Relaxed surfaces of La4Y2O9 (C2/m)

Miller indices refer to the conventional cell with roughly a = 14.4 Å, b = 3.7 Å, c = 9.0 Å, beta = 100.0°. A slab's termination, or an adsorbate's site, needn't be the most stable one. Unless it was free, the lattice is the bulk crystal's, which may come from another functional.

A (11-2) slab (16 La, 36 O and 8 Y atoms), relaxed in r2SCAN:
60
Lattice="7.6053 0 0 -3.5351 11.0824 0 0 0 26.8411" pbc="T T F"
O 3.827 4.011 8.305
O 2.459 0.201 8.381
O -2.069 7.624 8.384
La 3.683 6.251 8.707
La 2.081 2.403 8.889
Y -2.354 9.679 9.126
O 3.004 9.086 9.179
La 1.279 10.82 9.321
O 0.214 4.297 9.382
O 6.827 1.326 9.455
Y 5.746 3.339 9.589
La -0.339 6.686 9.628
O 4.098 1.877 10.002
O 5.243 5.502 10.229
O -0.28 9.027 10.213
O 2.134 6.423 10.464
O 1.607 2.234 11.25
O -2.873 10.027 11.27
La 2.741 8.494 11.532
Y -0.231 0.977 11.591
La 1.188 4.516 11.72
O 1.867 10.927 11.707
O 6.167 3.197 12.024
O -0.446 6.409 12.12
La 3.738 1.814 12.27
Y 5.144 5.441 12.43
La -1.102 8.964 12.465
O 3.332 4.171 12.743
O 4.463 7.502 12.922
O 1.242 8.524 13.365
O -0.667 11.037 13.476
O 7.253 0.977 13.919
O 0.778 4.308 14.098
Y 6.572 3.037 14.411
La 1.677 10.597 14.377
La 0.373 6.664 14.571
O 4.557 2.07 14.722
O 5.549 5.282 14.817
La 2.923 3.963 15.121
O -1.291 8.634 15.134
Y 4.341 7.502 15.25
La -2.165 11.067 15.309
O 2.503 6.244 15.591
O 3.448 9.534 15.572
O 1.976 2.056 16.378
O 6.472 2.977 16.612
O 0.855 10.534 16.628
O 0.013 6.601 16.839
La 4.449 1.793 17.213
Y -1.636 5.14 17.252
O 4.889 7.153 17.386
O 3.897 4.181 17.459
La -0.703 8.741 17.52
Y 2.929 9.882 17.715
O -2.429 10.475 17.662
La 2.03 6.075 17.952
La 0.428 2.227 18.134
O 6.179 0.855 18.457
O 0.284 4.467 18.536
O 1.652 8.278 18.461

A (11-3) slab (20 La, 45 O and 10 Y atoms), relaxed in r2SCAN:
75
Lattice="7.6053 0 0 3.1965 13.5028 0 0 0 26.5113" pbc="T T F"
La 7.504 6.852 7.973
O 2.455 0.247 8.07
La 1.854 2.443 8.191
O 8.061 4.408 8.157
O 7.783 9.055 8.26
O 5.507 5.725 8.609
Y 6.074 3.623 8.757
O 7.261 1.554 8.851
O 4.174 2.472 8.93
O 4.477 10.505 8.876
La 4.679 0.038 9.029
O 1.977 6.88 8.954
Y 4.03 12.586 9.011
La 2.477 9.164 9.237
O 9.541 11.917 9.184
La 6.377 9.724 9.965
O 1.707 2.849 10.463
La 1.266 5.247 10.486
O 7.111 7.132 10.467
O 6.77 12.036 10.462
Y 5.075 6.306 10.698
O 4.333 8.365 10.842
O 6.291 3.91 10.925
O 3.821 13.151 11.115
Y 7.487 1.746 11.18
O 8.883 9.56 11.171
O 5.445 0.808 11.312
La 3.864 2.717 11.439
O 3.39 5.059 11.446
La 9.338 11.778 11.689
La 5.623 12.359 12.47
La 7.857 7.939 12.681
O 6.235 9.846 12.743
O 8.396 5.556 12.796
O 2.872 1.13 12.963
Y 4.234 8.886 12.993
O 3.537 11.032 13.164
O 7.305 2.305 13.348
O 5.421 6.668 13.256
Y 6.608 4.451 13.519
O 7.97 12.207 13.549
O 2.446 7.781 13.716
O 4.607 3.491 13.768
La 2.985 5.397 13.831
La 5.22 0.978 14.042
La 1.504 1.559 14.822
O 7.452 8.278 15.066
La 6.978 10.62 15.072
O 5.398 12.529 15.2
O 1.959 3.777 15.341
Y 3.355 11.591 15.331
O 7.021 0.186 15.397
O 4.551 9.427 15.586
O 6.509 4.972 15.669
Y 5.768 7.031 15.813
O 4.072 1.301 16.049
O 3.731 6.205 16.044
La 1.97 8.09 16.025
O 9.135 10.488 16.048
La 4.465 3.613 16.546
O 1.301 1.419 17.327
La 8.365 4.172 17.274
Y 6.812 0.75 17.501
La 6.163 13.298 17.482
O 6.365 2.832 17.635
O 8.865 6.457 17.557
O 6.668 10.865 17.581
O 3.581 11.783 17.66
Y 4.768 9.714 17.755
O 5.335 7.612 17.903
O 3.059 4.282 18.251
La 8.988 10.894 18.32
O 2.781 8.929 18.354
O 8.387 13.09 18.441
La 3.338 6.485 18.538

A (101) slab (24 La, 54 O and 12 Y atoms), relaxed in r2SCAN:
90
Lattice="7.291 0 0 0 18.8312 0 0 0 26.0797" pbc="T T F"
O 5.465 18.394 8.095
O 3.595 2.547 8.823
O 0.048 2.553 8.844
O 1.823 6.292 8.777
O 5.467 6.304 8.779
La 7.289 11.23 8.846
La 3.654 11.228 8.863
Y 3.836 17.3 8.936
Y 7.103 17.31 8.926
O 3.676 13.555 9.007
O 7.267 13.552 8.997
La 3.65 4.914 9.177
La 7.285 4.922 9.203
O 1.82 16.397 9.283
O 0.009 9.019 9.366
O 3.643 9.014 9.371
La 5.463 1.665 9.801
O 5.479 16.317 9.926
La 1.827 1.808 10.056
Y 1.823 7.971 10.121
Y 5.478 7.986 10.123
O 5.478 11.433 10.107
O 1.819 11.516 10.067
La 1.822 14.14 10.272
O 5.453 3.987 10.536
La 5.478 14.007 10.473
O 0.055 18.61 10.541
O 3.588 18.604 10.542
O 1.836 4.038 10.584
O 3.644 6.477 11.42
O 7.282 6.522 11.375
O 3.655 12.963 11.951
O 7.284 12.982 11.969
O 1.833 8.99 12.154
O 5.458 8.982 12.168
La 5.486 17.738 12.223
La 1.807 17.761 12.19
O 5.457 1.423 12.436
Y 1.844 5.103 12.447
Y 5.454 5.079 12.405
O 1.831 1.47 12.486
O 1.822 15.349 12.512
La 1.824 11.383 12.622
La 5.465 11.346 12.675
O 5.469 15.316 12.664
O -0.001 4.221 13.416
La 0.003 8.191 13.404
La 3.645 8.153 13.458
O 3.646 4.187 13.568
Y 3.625 14.433 13.633
O 0.011 18.113 13.643
O 3.637 18.066 13.593
Y 0.015 14.458 13.675
La 3.661 1.775 13.89
La 7.273 1.798 13.856
O 3.635 10.546 13.926
O 0.01 10.555 13.911
O 1.814 6.573 14.128
O 5.475 6.555 14.111
O 5.477 13.015 14.705
O 1.825 13.059 14.66
O 1.88 0.933 15.537
O 5.414 0.926 15.538
O 0.016 15.55 15.543
O 3.632 15.498 15.496
La 7.281 5.529 15.606
La 3.647 5.396 15.807
O 3.649 8.02 16.013
O 7.282 8.104 15.973
Y 3.645 11.566 15.959
Y 7.281 11.551 15.957
La 3.642 17.729 16.024
O 7.281 3.22 16.154
La 0.005 17.872 16.278
O 1.825 10.523 16.708
O 5.459 10.518 16.714
O 3.648 3.14 16.797
La 1.818 14.622 16.903
La 5.474 14.615 16.877
Y 1.632 2.236 17.143
O 1.792 5.982 17.073
O 5.493 5.985 17.082
Y 5.656 2.227 17.154
La 1.814 8.309 17.216
La 5.471 8.306 17.234
O 5.421 16.984 17.235
O 0.001 13.233 17.301
O 3.645 13.245 17.303
O 1.874 16.99 17.257
O 0.004 1.143 17.985
